Relaxed structures from a DFT study of H2 adsorbed on a free monolayer of h-BN

They can include metastable forms and reference structures, such as a clean host or a free molecule. Learned potentials proposed many of the starting structures, and made any amorphous part.

A slab (B25H2N25), relaxed in r2SCAN+rVV10 with the first atom held:
52
Lattice="12.5026 0 0 -6.2513 10.8276 0 0 0 17" pbc="T T F"
B 0 1.444 5.028
N 1.25 0.722 5.033
N 3.751 0.722 5.042
N 6.251 0.722 5.045
N 8.752 0.722 5.041
N 11.252 0.722 5.032
B 2.5 1.444 5.037
B 5.001 1.444 5.044
B 7.502 1.444 5.044
B 10.002 1.444 5.036
N 0 2.887 5.024
N 2.5 2.887 5.037
N 5.001 2.887 5.044
N 7.502 2.887 5.044
N 10.002 2.887 5.036
B -1.25 3.609 5.031
B 1.25 3.609 5.03
B 3.751 3.609 5.041
B 6.251 3.609 5.045
B 8.752 3.609 5.041
N -1.25 5.053 5.037
N 1.25 5.053 5.03
N 3.751 5.053 5.041
N 6.251 5.053 5.045
N 8.752 5.053 5.043
B -2.501 5.775 5.041
B 0.001 5.775 5.035
B 2.5 5.775 5.037
B 5.001 5.775 5.043
B 7.501 5.775 5.044
N -2.501 7.218 5.044
N 0 7.218 5.041
N 2.501 7.218 5.041
N 5.001 7.218 5.042
N 7.502 7.218 5.044
B -3.751 7.94 5.043
B -1.25 7.94 5.043
B 1.25 7.94 5.042
B 3.751 7.94 5.042
B 6.251 7.94 5.042
N -3.751 9.384 5.042
N -1.25 9.384 5.045
N 1.25 9.384 5.044
N 3.751 9.384 5.04
N 6.251 9.384 5.038
B -5.001 10.106 5.038
B -2.501 10.106 5.043
B 0 10.106 5.045
B 2.501 10.106 5.042
B 5.001 10.106 5.037
H -0.374 4.533 7.883
H 0.162 4.2 8.275

A slab (B25H2N25), relaxed in r2SCAN+rVV10 with the first atom held:
52
Lattice="12.5026 0 0 -6.2513 10.8276 0 0 0 17" pbc="T T F"
B 0 1.444 5.028
N 1.25 0.722 5.028
N 3.751 0.722 5.034
N 6.251 0.722 5.035
N 8.752 0.722 5.031
N 11.252 0.722 5.027
B 2.501 1.444 5.032
B 5.001 1.444 5.035
B 7.502 1.444 5.034
B 10.002 1.444 5.031
N 0 2.888 5.031
N 2.501 2.888 5.033
N 5.001 2.888 5.035
N 7.502 2.888 5.035
N 10.002 2.888 5.033
B -1.25 3.61 5.033
B 1.25 3.61 5.033
B 3.751 3.61 5.034
B 6.251 3.61 5.035
B 8.752 3.61 5.035
N -1.25 5.053 5.035
N 1.25 5.053 5.035
N 3.751 5.053 5.034
N 6.251 5.053 5.034
N 8.752 5.053 5.036
B -2.5 5.775 5.036
B 0 5.775 5.035
B 2.501 5.775 5.034
B 5.001 5.775 5.032
B 7.502 5.775 5.035
N -2.5 7.219 5.036
N 0 7.219 5.036
N 2.501 7.219 5.033
N 5.001 7.219 5.027
N 7.502 7.219 5.033
B -3.751 7.941 5.033
B -1.25 7.941 5.036
B 1.25 7.941 5.034
B 3.751 7.941 5.027
B 6.251 7.941 5.027
N -3.751 9.384 5.032
N -1.25 9.384 5.035
N 1.25 9.384 5.033
N 3.751 9.384 5.023
N 6.252 9.384 5.023
B -5.001 10.106 5.027
B -2.5 10.106 5.034
B 0 10.106 5.035
B 2.501 10.106 5.029
B 5.001 10.106 5.024
H 5.377 8.932 8.05
H 4.635 8.922 8.056

A slab (B25H2N25), relaxed in r2SCAN+rVV10 with the first atom held:
52
Lattice="12.5026 0 0 -6.2513 10.8276 0 0 0 17" pbc="T T F"
B 0 1.444 5.028
N 1.25 0.722 5.028
N 3.751 0.722 5.026
N 6.251 0.722 5.024
N 8.752 0.722 5.022
N 11.252 0.722 5.022
B 2.501 1.444 5.028
B 5.001 1.444 5.026
B 7.502 1.444 5.024
B 10.002 1.444 5.024
N 0 2.888 5.03
N 2.501 2.888 5.029
N 5.001 2.888 5.026
N 7.502 2.888 5.025
N 10.002 2.888 5.027
B -1.25 3.61 5.028
B 1.25 3.61 5.029
B 3.751 3.61 5.027
B 6.251 3.61 5.026
B 8.752 3.61 5.026
N -1.25 5.053 5.027
N 1.25 5.053 5.027
N 3.751 5.053 5.026
N 6.251 5.053 5.025
N 8.752 5.053 5.026
B -2.5 5.775 5.026
B 0 5.775 5.026
B 2.501 5.775 5.025
B 5.001 5.775 5.025
B 7.502 5.775 5.025
N -2.5 7.219 5.025
N 0 7.219 5.024
N 2.501 7.219 5.023
N 5.001 7.219 5.022
N 7.502 7.219 5.024
B -3.751 7.941 5.024
B -1.25 7.941 5.024
B 1.25 7.941 5.022
B 3.751 7.941 5.019
B 6.251 7.941 5.021
N -3.751 9.384 5.024
N -1.25 9.384 5.024
N 1.25 9.384 5.021
N 3.751 9.384 5.014
N 6.251 9.384 5.018
B -5.001 10.106 5.023
B -2.5 10.106 5.025
B 0 10.106 5.023
B 2.501 10.106 5.019
B 5.001 10.106 5.018
H 5.394 9.694 8.034
H 4.667 9.72 8.184

A slab (B25H2N25), relaxed in r2SCAN+rVV10 with the first atom held:
52
Lattice="12.5026 0 0 -6.2513 10.8276 0 0 0 17" pbc="T T F"
B 0 1.444 5.028
N 1.25 0.722 5.032
N 3.751 0.722 5.039
N 6.251 0.722 5.041
N 8.752 0.722 5.038
N 11.252 0.722 5.031
B 2.5 1.444 5.035
B 5.001 1.444 5.04
B 7.502 1.444 5.04
B 10.002 1.444 5.034
N 0 2.888 5.024
N 2.5 2.888 5.034
N 5.001 2.888 5.04
N 7.502 2.888 5.04
N 10.002 2.887 5.033
B -1.25 3.609 5.029
B 1.25 3.609 5.029
B 3.751 3.609 5.038
B 6.251 3.609 5.041
B 8.752 3.609 5.037
N -1.25 5.053 5.033
N 1.25 5.053 5.029
N 3.751 5.053 5.038
N 6.251 5.053 5.041
N 8.752 5.053 5.039
B -2.501 5.775 5.037
B 0.001 5.775 5.032
B 2.5 5.775 5.035
B 5.001 5.775 5.04
B 7.501 5.775 5.04
N -2.501 7.218 5.039
N 0 7.218 5.036
N 2.501 7.219 5.037
N 5.001 7.219 5.039
N 7.502 7.219 5.04
B -3.751 7.94 5.04
B -1.25 7.94 5.039
B 1.25 7.94 5.038
B 3.751 7.94 5.038
B 6.251 7.94 5.039
N -3.751 9.384 5.038
N -1.25 9.384 5.04
N 1.25 9.384 5.04
N 3.751 9.384 5.038
N 6.251 9.384 5.036
B -5.001 10.106 5.036
B -2.501 10.106 5.039
B 0 10.106 5.04
B 2.501 10.106 5.038
B 5.001 10.106 5.035
H -0.374 4.529 7.81
H 0.046 4.251 8.356
